Relaxed structures from a DFT study of a regular O atom near the interface of amorphous SiO2 on amorphous InGaZnO4

They can include metastable forms and reference structures, such as a clean host or a free molecule. Learned potentials proposed many of the starting structures, and made any amorphous part.

A reaction's end (Ga20HIn20O150Si35Zn20, charge +1), relaxed in r2SCAN:
246
Lattice="11 0 0 0 11 0 0 0 26.3236" pbc="T T T"
O 4.762 10.288 0.034
Si 9.316 10.066 0.125
O 7.625 9.949 0.187
O 6.733 1.872 0.412
O 9.769 0.525 0.508
O 1.529 7.47 0.516
Zn 8.854 2.137 0.597
O 4.651 3.722 0.561
Zn 0.427 5.763 0.607
Ga 6.282 0.139 0.726
O 2.145 2.518 0.714
O 2.119 10.438 0.799
In 5.393 5.778 0.865
O 9.513 6.017 0.99
O 6.576 7.484 1.173
O 9.975 9.002 1.195
In 8.57 7.549 1.891
Ga 0.881 8.69 1.894
Zn 3.01 3.861 1.959
In 1.907 1.006 2.16
O 9.11 3.185 2.195
O 1.074 4.721 2.216
O 6.059 10.749 2.496
O 4.326 5.38 2.647
Zn 4.633 9.348 2.749
O 2.715 8.454 2.821
Ga 10.734 3.574 2.898
O 10.967 7.457 3.103
O 0.721 10.251 3.096
O 6.051 2.839 3.152
O 3.529 10.918 3.321
O 0.564 2.022 3.443
O 3.193 2.516 3.424
Zn 7.903 2.486 3.487
Zn 3.591 6.909 3.618
O 8.11 8.518 3.691
Ga 5.577 4.498 3.77
Zn 7.487 10.319 3.797
O 7.008 5.649 3.931
Zn 0.772 5.879 3.945
In 5.049 1.219 3.986
Ga 2.219 9.881 4.115
O 8.629 0.824 4.217
O 5.006 8.237 4.433
O 10.358 4.482 4.527
In 10.671 0.566 4.678
In 9.926 8.143 4.785
O 2.435 6.079 4.928
Zn 6.785 7.388 4.922
Ga 2.549 2.159 5.135
H 3.636 8.499 5.262
O 6.288 10.969 5.252
O 1.815 0.44 5.406
O 4.792 4.535 5.435
In 8.404 4.932 5.384
O 7.325 3.129 5.575
O 2.725 8.828 5.579
O 10.711 9.755 5.74
O 4.247 1.837 5.898
O 8.58 6.946 5.879
O 0.173 6.907 6.052
Zn 5.407 9.49 6.121
O 1.875 3.501 6.263
Ga 3.185 4.917 6.277
In 7.966 1.225 6.376
O 10.157 1.786 6.352
Zn 10.872 3.604 6.358
Ga 1.86 7.399 6.519
Ga 5.677 3.498 6.736
O 6.286 7.951 7.009
O 9.451 4.733 7.289
In 2.033 10.47 7.308
O 3.042 6.327 7.441
O 8.25 10.421 7.383
Ga 10.014 6.569 7.502
O 4.245 10.16 7.534
O 6.147 1.812 7.606
O 6.612 4.912 7.647
Zn 10.118 9.753 7.607
Ga 4.492 0.996 7.677
O 4.022 3.853 7.885
O 1.582 8.568 8.041
Ga 7.612 8.793 7.975
O 2.731 1.259 8.222
O 9.294 8.073 8.316
Zn 10.364 1.609 8.402
Ga 2.383 3.035 8.445
Zn 5.676 6.601 8.397
O 8.495 2.202 8.46
O 0.338 10.938 8.505
Ga 7.975 4.024 8.61
O 0.544 3.229 8.747
O 0.41 6.111 8.734
Ga 6.81 1.488 9.424
In 2.293 6.981 9.391
O 4.349 7.662 9.475
O 6.884 9.131 9.64
O 5.021 0.721 9.679
Ga 10.784 4.668 9.667
Zn 4.831 4.105 9.839
In 4.788 9.623 9.801
O 6.623 3.318 9.919
O 8.949 4.941 9.91
Zn 0.9 9.713 10.075
O 3.115 3.059 10.239
O 6.279 6.136 10.413
O 3.489 5.577 10.567
O 2.833 10.142 10.739
O 7.642 0.724 10.87
O 10.289 10.409 10.893
In 3.121 1.154 10.983
O 1.363 8.031 11.047
In 8.356 9.685 10.997
Ga 7.925 5.868 11.215
O 0.53 5.006 11.323
Ga 4.777 6.746 11.328
O 9.748 2.568 11.421
Zn 2.358 4.299 11.528
O 8.946 7.333 11.671
In 7.718 2.665 11.846
Ga 10.556 0.963 11.882
O 1.261 1.654 11.97
O 4.769 8.539 12.02
O 5.678 2.535 12.339
In 0.126 6.946 12.341
Zn 10.547 3.888 12.62
O 7.592 4.667 12.576
In 2.697 8.966 12.74
O 7.587 9.509 12.915
O 3.58 1.125 13.055
O 4.563 5.755 13.069
O 9.902 0.1 13.443
O 2.185 6.903 13.365
Si 5.084 1.56 13.53
O 2.446 4.207 13.455
Ga 5.75 9.218 13.542
O 10.223 5.546 13.645
Zn 8.504 7.894 13.579
O 5.91 0.161 13.652
O 10.4 8.429 13.684
O 1.353 10.201 13.733
Zn 7.883 0.226 13.874
In 5.943 4.245 13.9
Si 3.109 5.661 13.892
In 1.895 2.081 13.999
O 8.195 2.14 14.029
O 10.839 2.719 14.131
Si 10.824 9.922 14.147
O 6.593 7.732 14.374
O 4.063 9.231 14.502
O 5.068 2.56 14.773
Si 9.455 2.588 14.982
Si 9.748 5.497 15.193
O 8.629 6.686 15.397
O 9.085 4.068 15.54
O 3.414 5.678 15.479
O 6.356 5.296 15.551
Si 6.97 6.742 15.618
O 10.373 10.053 15.715
O 2.076 2.058 15.978
O 0.022 5.742 16.134
Si 4.034 9.713 16.074
O 9.72 1.582 16.215
O 5.376 10.595 16.26
O 7.887 10.806 16.413
O 2.727 10.556 16.477
Si 9.498 0.04 16.648
Si 3.576 5.136 17.008
O 6.619 7.438 17.027
Si 2.446 1.031 17.136
O 4.381 3.759 17.057
O 4.184 8.482 17.095
Si 6.502 0.201 17.225
O 6.295 1.797 17.375
O 2.075 4.963 17.614
Si 0.567 5.545 17.633
Si 4.949 2.544 17.929
Si 5.232 7.525 17.87
O 3.77 1.436 18
O 4.433 6.132 17.963
O 1.241 0.94 18.21
O 9.884 10.794 18.186
O 0.575 7.029 18.286
O 10.571 4.584 18.484
O 6.477 10.54 18.704
Si 10.893 0.735 19.05
O 10.055 2.102 19.283
O 5.718 8.095 19.315
O 5.357 3.105 19.403
O 2.611 8.14 19.607
Si 1.169 7.408 19.725
Si 10.326 3.613 19.755
Si 5.875 9.62 19.888
O 4.356 9.997 20.334
O 3.117 3.997 20.415
O 0.247 0.055 20.464
O 0.175 8.416 20.507
O 1.37 6.05 20.568
O 0.644 3.542 20.673
Si 4.7 3.86 20.654
O 9.108 4.157 20.706
O 5.238 5.381 20.857
Si 3.338 8.864 20.869
Si 1.781 4.583 21.077
O 6.747 9.77 21.235
Si 0.606 9.751 21.332
O 2.182 9.627 21.705
O 4.056 7.695 21.757
O 4.967 3.026 22.015
Si 5.007 6.425 22.068
Si 8.823 3.976 22.287
O 6.485 6.954 22.421
O 7.544 3.034 22.534
O 1.93 4.704 22.677
O 10.827 9.826 22.726
O 6.072 0.827 22.837
Si 6.753 10.359 22.764
O 8.903 8.033 22.886
Si 6.109 2.424 22.977
O 10.161 3.428 23.006
O 8.533 5.404 23.08
O 8.327 10.6 23.116
Si 7.841 6.887 23.248
O 4.371 5.585 23.336
Si 9.44 9.479 23.427
O 6.075 9.363 23.822
Si 2.919 5.065 23.883
O 5.778 2.856 24.512
Si 10.574 3.418 24.576
O 2.334 6.345 24.708
O 0.747 2.333 24.806
O 2.973 3.707 24.788
O 7.544 6.926 24.858
O 9.718 9.439 25.013
O 3.009 0.928 25.123
O 2.821 9.081 25.07
O 10.904 4.904 25.193
O 9.139 3.137 25.324
Si 2.255 2.372 25.414
In 8.706 5.248 25.604
In 6.149 8.46 25.627
Si 2.725 7.568 25.695
Si 3.159 10.472 25.878
Si 5.957 3.182 26.081
O 4.279 7.266 26.176
O 6.886 4.524 26.309

A reaction's end (Ga20HIn20O150Si35Zn20, charge +1), relaxed in HSE06:
246
Lattice="11 0 0 0 11 0 0 0 26.3236" pbc="T T T"
Si 9.319 10.041 0.107
O 7.631 9.939 0.161
O 6.742 1.891 0.406
O 9.762 0.507 0.456
O 4.655 3.733 0.547
O 1.497 7.538 0.506
Zn 8.879 2.139 0.596
Zn 0.411 5.788 0.589
Ga 6.335 0.154 0.717
O 2.172 2.526 0.689
O 2.358 10.547 0.822
In 5.351 5.78 0.854
O 9.503 6.028 0.993
O 6.62 7.42 1.09
O 9.943 8.989 1.204
In 8.552 7.528 1.919
Zn 4.038 9.743 1.938
Zn 2.976 3.885 1.988
Ga 0.802 8.633 1.969
In 1.849 1.076 2.189
O 9.004 3.214 2.195
O 1.017 4.724 2.194
O 5.937 10.678 2.424
O 4.335 5.386 2.65
O 2.725 8.482 2.776
Ga 10.65 3.602 2.862
O 10.937 7.415 3.133
O 0.745 10.211 3.078
O 5.959 2.775 3.203
O 3.425 0 3.313
O 0.331 1.953 3.257
Zn 7.832 2.443 3.485
O 3.04 2.567 3.451
Zn 3.593 6.97 3.627
H 5.516 8.527 3.634
O 8.101 8.475 3.706
Ga 5.554 4.468 3.792
Zn 7.356 10.249 3.836
In 5.028 1.117 4.019
O 7.032 5.551 3.983
Zn 0.774 5.847 3.993
Ga 2.229 9.87 4.163
O 8.504 0.773 4.263
O 5.171 8.003 4.364
O 10.37 4.461 4.527
In 10.608 0.587 4.652
In 9.927 8.139 4.804
O 2.45 6.125 4.912
Zn 6.888 7.251 5.082
Ga 2.572 2.184 5.196
O 6.068 10.735 5.223
O 1.727 0.534 5.38
In 8.441 4.846 5.407
O 4.769 4.532 5.455
O 7.3 3.097 5.59
O 2.713 8.994 5.672
O 10.61 9.798 5.705
O 4.264 1.824 5.897
O 8.657 6.866 5.878
O 0.224 6.978 6.079
Zn 5.012 9.283 6.066
O 10.123 1.817 6.32
O 1.887 3.551 6.271
Ga 3.171 4.969 6.282
In 7.974 1.248 6.413
Zn 10.902 3.605 6.405
Ga 1.921 7.525 6.503
Ga 5.649 3.489 6.754
O 6.251 7.917 6.989
O 9.476 4.735 7.304
In 2.001 10.472 7.258
O 3.032 6.378 7.432
O 8.208 10.451 7.377
Ga 10.041 6.587 7.498
O 6.134 1.794 7.612
Zn 10.074 9.778 7.593
O 4.223 10.131 7.632
Ga 4.495 0.952 7.684
O 6.617 4.885 7.655
O 4.013 3.868 7.904
Ga 7.549 8.832 7.932
O 2.725 1.263 8.143
O 1.584 8.598 8.13
O 9.24 8.091 8.251
Zn 10.365 1.621 8.395
Zn 5.707 6.592 8.435
O 8.488 2.202 8.458
Ga 2.397 3.017 8.462
O 0.319 10.948 8.464
Ga 7.968 4.01 8.624
O 0.555 3.237 8.735
O 0.395 6.127 8.763
Ga 6.777 1.485 9.435
In 2.3 6.97 9.391
O 4.355 7.641 9.508
O 6.864 9.15 9.616
O 5.002 0.719 9.698
Ga 10.786 4.668 9.664
Zn 4.816 4.069 9.85
In 4.755 9.615 9.788
O 6.617 3.306 9.928
O 8.953 4.896 9.925
Zn 0.914 9.659 10.03
O 3.103 3.01 10.253
O 6.304 6.142 10.429
O 3.503 5.551 10.563
O 7.649 0.725 10.849
O 2.844 10.13 10.771
O 10.298 10.375 10.873
In 3.141 1.127 11.045
In 8.347 9.705 10.954
O 1.385 7.991 11.075
Ga 7.942 5.839 11.223
O 0.534 4.973 11.324
Ga 4.784 6.729 11.326
O 9.769 2.508 11.447
Zn 2.367 4.289 11.53
O 8.978 7.281 11.679
In 7.746 2.64 11.848
Ga 10.588 0.907 11.896
O 1.285 1.602 12.018
O 4.763 8.502 12.05
O 5.719 2.503 12.352
In 0.134 6.913 12.35
Zn 10.566 3.845 12.625
O 7.603 4.63 12.571
In 2.704 8.916 12.75
O 7.584 9.492 12.859
O 3.615 1.145 13.097
O 4.58 5.722 13.071
O 9.931 0.042 13.447
O 2.206 6.866 13.377
O 2.473 4.182 13.46
Ga 5.763 9.2 13.54
Si 5.13 1.55 13.554
Zn 8.516 7.89 13.554
O 5.937 0.141 13.674
O 10.247 5.505 13.653
O 10.411 8.384 13.703
O 1.373 10.127 13.759
Zn 7.913 0.193 13.853
In 5.976 4.238 13.902
Si 3.134 5.633 13.898
In 1.923 2.086 14.026
O 8.242 2.102 14.026
O 10.871 2.694 14.152
Si 10.845 9.87 14.166
O 6.654 7.759 14.409
O 4.095 9.223 14.516
O 5.143 2.558 14.786
Si 9.486 2.555 14.99
Si 9.772 5.463 15.198
O 8.663 6.651 15.41
O 9.111 4.034 15.547
O 6.372 5.31 15.535
O 3.438 5.649 15.483
Si 7.016 6.737 15.631
O 10.376 10.016 15.727
O 2.112 2.017 15.994
O 0.047 5.711 16.136
Si 4.073 9.697 16.084
O 9.749 1.548 16.219
O 5.399 10.595 16.287
O 2.765 10.524 16.505
O 7.908 10.796 16.451
Si 9.519 0.013 16.662
Si 3.603 5.13 17.015
O 4.391 3.745 17.076
O 6.671 7.409 17.052
O 4.239 8.46 17.091
Si 2.482 0.999 17.152
Si 6.524 0.197 17.25
O 6.315 1.791 17.41
O 2.102 4.984 17.626
Si 0.589 5.545 17.634
Si 4.964 2.534 17.947
Si 5.277 7.506 17.873
O 3.796 1.42 18.018
O 4.471 6.12 17.963
O 1.283 0.9 18.229
O 9.92 10.774 18.195
O 0.57 7.032 18.278
O 10.602 4.58 18.488
O 6.5 10.536 18.727
Si 10.929 0.716 19.052
O 10.109 2.092 19.266
O 5.744 8.088 19.32
O 5.353 3.1 19.421
O 2.603 8.157 19.591
Si 10.349 3.6 19.744
Si 1.166 7.418 19.711
Si 5.889 9.61 19.893
O 4.37 9.987 20.329
O 3.118 4.004 20.45
O 0.262 0.055 20.478
O 1.379 6.062 20.548
O 0.179 8.419 20.508
O 0.644 3.562 20.696
Si 4.699 3.853 20.67
O 9.101 4.106 20.671
O 5.25 5.366 20.874
Si 3.341 8.864 20.851
Si 1.779 4.607 21.083
O 6.751 9.762 21.245
Si 0.618 9.747 21.335
O 4.055 7.689 21.729
O 2.194 9.621 21.703
O 4.966 3.013 22.025
Si 5.013 6.434 22.057
Si 8.816 3.958 22.25
O 6.484 6.976 22.408
O 7.542 3.022 22.528
O 1.918 4.771 22.68
O 10.843 9.822 22.732
O 6.085 0.817 22.842
O 8.921 8.029 22.842
Si 6.763 10.352 22.766
Si 6.113 2.413 22.977
O 10.144 3.426 22.997
O 8.532 5.401 22.987
O 8.335 10.578 23.127
Si 7.866 6.873 23.186
O 4.369 5.624 23.338
Si 9.453 9.46 23.416
O 6.072 9.373 23.833
Si 2.912 5.126 23.878
O 5.779 2.837 24.51
Si 10.562 3.463 24.559
O 2.343 6.405 24.716
O 0.745 2.394 24.802
O 2.964 3.774 24.786
O 7.59 6.909 24.798
O 2.996 0.993 25.014
O 2.79 9.143 25.043
O 9.72 9.392 25.005
O 10.874 4.957 25.157
O 9.152 3.174 25.34
Si 2.254 2.432 25.392
In 8.692 5.264 25.621
In 6.231 8.421 25.591
Si 2.705 7.634 25.699
Si 3.191 10.56 25.758
Si 5.958 3.195 26.07
O 4.248 7.352 26.227
O 6.86 4.552 26.27
O 4.779 10.33 26.299
